Relaxed point defects in K2PdSb2 (Cmcm)

Each is one defect in a periodic cell, named by the atoms that it adds and removes. Nearby atoms may have rearranged, and its site needn't be the most stable one. Unless it was free, the lattice is the bulk crystal's, which may come from another functional.

One interstitial H atom (HK20Pd10Sb20, charge +1), relaxed in r2SCAN:
51
Lattice="-3.5433 -7.3276 6.3593 10.6299 -7.3276 0 10.6299 7.3276 6.3593" pbc="T T T"
K 6.893 -5.802 1.639
K 3.502 -4.454 1.571
K 10.578 -4.393 1.588
Sb 5.608 -1.625 1.557
Sb 1.244 -1.771 1.806
Pd 3.517 -7.303 3.215
Pd 10.415 -7.315 3.165
Pd 6.92 0.033 3.18
Sb 2.093 -5.618 4.73
Sb 9.24 -5.524 4.737
Sb -2.195 -5.446 4.655
K 17.404 -1.484 4.712
K 10.517 -1.399 4.744
K 7.154 -8.511 4.815
Sb 12.015 -5.933 4.817
Sb 4.894 -5.66 4.815
K 13.986 -2.925 4.822
K 7.034 -2.833 4.771
K 3.691 -1.42 4.82
Sb 12.775 1.518 4.829
Sb 8.44 1.559 4.767
Sb 5.635 1.707 4.804
K 10.617 -10.132 4.889
Pd -2.992 -7.319 6.349
Pd 3.414 -7.275 6.35
Pd 10.33 -7.275 6.396
Pd 6.947 0.021 6.389
Pd 14.348 -0.009 6.38
H -1.44 -7.719 6.708
Sb 19.777 -1.29 7.628
Sb 11.978 -8.853 7.85
K 17.805 -4.356 7.866
Sb 8.507 -1.586 7.873
Sb 12.813 -1.582 7.927
K 10.65 1.326 7.905
Sb 4.868 -8.851 7.95
K 0.077 -5.865 7.987
K 7.099 -5.902 7.965
K 14.238 -5.946 7.993
K 3.523 -4.391 7.964
K 10.66 -4.415 7.981
Sb 9.172 -8.945 8.08
Sb 5.716 -1.624 8.071
Sb 15.617 -1.62 8.054
Pd 7.223 0.032 9.541
Pd 10.708 -7.32 9.571
K 10.751 -1.311 11.01
Sb 12.036 -5.614 11.127
K 7.103 -2.94 11.105
K 14.318 -2.914 11.168
Sb 16.339 -6.038 11.309

One interstitial H atom (HK20Pd10Sb20, charge -1), relaxed in r2SCAN:
51
Lattice="-3.5433 -7.3276 6.3593 10.6299 -7.3276 0 10.6299 7.3276 6.3593" pbc="T T T"
K 10.558 -4.43 1.546
K 6.906 -5.863 1.59
K 3.477 -4.5 1.603
Sb 5.626 -1.766 1.578
Sb 1.423 -1.738 1.571
H 3.572 -1.394 1.557
Pd 10.79 -7.353 3.128
Pd 3.633 -7.371 3.199
Pd 6.904 -0.072 3.153
Sb 9.269 -5.737 4.646
Sb 2.084 -5.778 4.719
Sb -2.093 -5.721 4.702
K 0.004 -2.891 4.707
K 7.105 -2.935 4.711
K 14.18 -2.883 4.736
K 3.557 -1.391 4.691
K 10.664 -1.391 4.69
Sb 8.442 1.501 4.691
K 7.097 -8.653 4.762
Sb 12.07 -5.711 4.787
K 17.679 -1.348 4.786
Sb 5.635 1.614 4.784
Sb 12.775 1.602 4.799
Sb 4.893 -5.754 4.886
Pd -3.376 -7.374 6.347
Pd 10.571 -7.335 6.316
Pd 7.024 -0.052 6.343
Pd 14.294 -0.011 6.332
Pd 3.378 -7.399 6.383
Sb 9.242 -9.003 7.908
Sb 12.074 -8.872 7.921
K -0.037 -6.04 7.916
K 7.258 -5.865 7.921
K 10.725 -4.425 7.897
K 17.804 -4.424 7.927
Sb 8.484 -1.677 7.897
Sb 15.594 -1.681 7.945
Sb 12.769 -1.553 7.919
Sb 19.706 -1.4 7.92
K 10.58 1.322 7.917
Sb 5.108 -8.739 7.953
K 14.29 -5.957 7.951
K 3.492 -4.474 7.951
Sb 5.672 -1.686 7.965
Pd 10.55 -7.326 9.502
Pd 7.115 -0.053 9.517
Sb 12.033 -5.692 11.036
Sb 16.364 -5.791 11.156
K 7.015 -2.934 11.164
K 14.235 -2.918 11.152
K 10.615 -1.445 11.193

One interstitial H atom (HK20Pd10Sb20, atomic moments summing to 0.5 μB), loosely relaxed in r2SCAN:
51
Lattice="-3.5433 -7.3276 6.3593 10.6299 -7.3276 0 10.6299 7.3276 6.3593" pbc="T T T"
K 6.963 -6.113 1.575
K 3.532 -4.486 1.603
K 10.476 -4.426 1.566
H 8.026 -3.049 1.606
Sb 1.504 -1.614 1.581
Sb 5.3 -1.469 1.592
Pd 10.728 -7.312 3.146
Pd 6.916 -0.083 3.137
Pd 3.588 -7.402 3.212
K 7.147 -8.798 4.723
Sb 2.149 -5.732 4.743
Sb 9.183 -5.73 4.679
Sb -2.139 -5.622 4.696
K 0.077 -2.861 4.718
K 7.015 -2.93 4.687
K 10.657 -1.425 4.747
Sb 8.473 1.539 4.679
Sb 5.678 1.666 4.727
Sb 11.981 -5.684 4.837
K 14.15 -2.893 4.751
K 17.703 -1.433 4.755
K 3.526 -1.267 4.772
Sb 12.75 1.591 4.836
Sb 4.947 -5.821 4.858
Pd -3.385 -7.313 6.33
Pd 10.478 -7.337 6.344
Pd 7.016 -0.022 6.3
Pd 3.362 -7.445 6.379
Pd 14.234 -0.047 6.368
Sb 9.251 -9.113 7.905
Sb 12.055 -8.824 7.933
Sb 5.074 -8.723 7.942
K 7.29 -5.959 7.932
K -0.157 -5.785 7.925
K 3.501 -4.443 7.911
K 17.799 -4.434 7.893
Sb 8.48 -1.625 7.874
Sb 19.904 -1.56 7.89
K 10.598 1.387 7.916
K 14.293 -5.893 7.952
K 10.662 -4.437 7.959
Sb 15.53 -1.756 7.964
Sb 5.681 -1.64 7.95
Sb 12.735 -1.594 7.957
Pd 10.44 -7.371 9.516
Pd 7.115 -0.001 9.503
Sb 12.007 -5.8 11.038
Sb 16.322 -5.768 11.135
K 7.081 -2.904 11.115
K 10.566 -1.31 11.124
K 14.113 -2.962 11.207
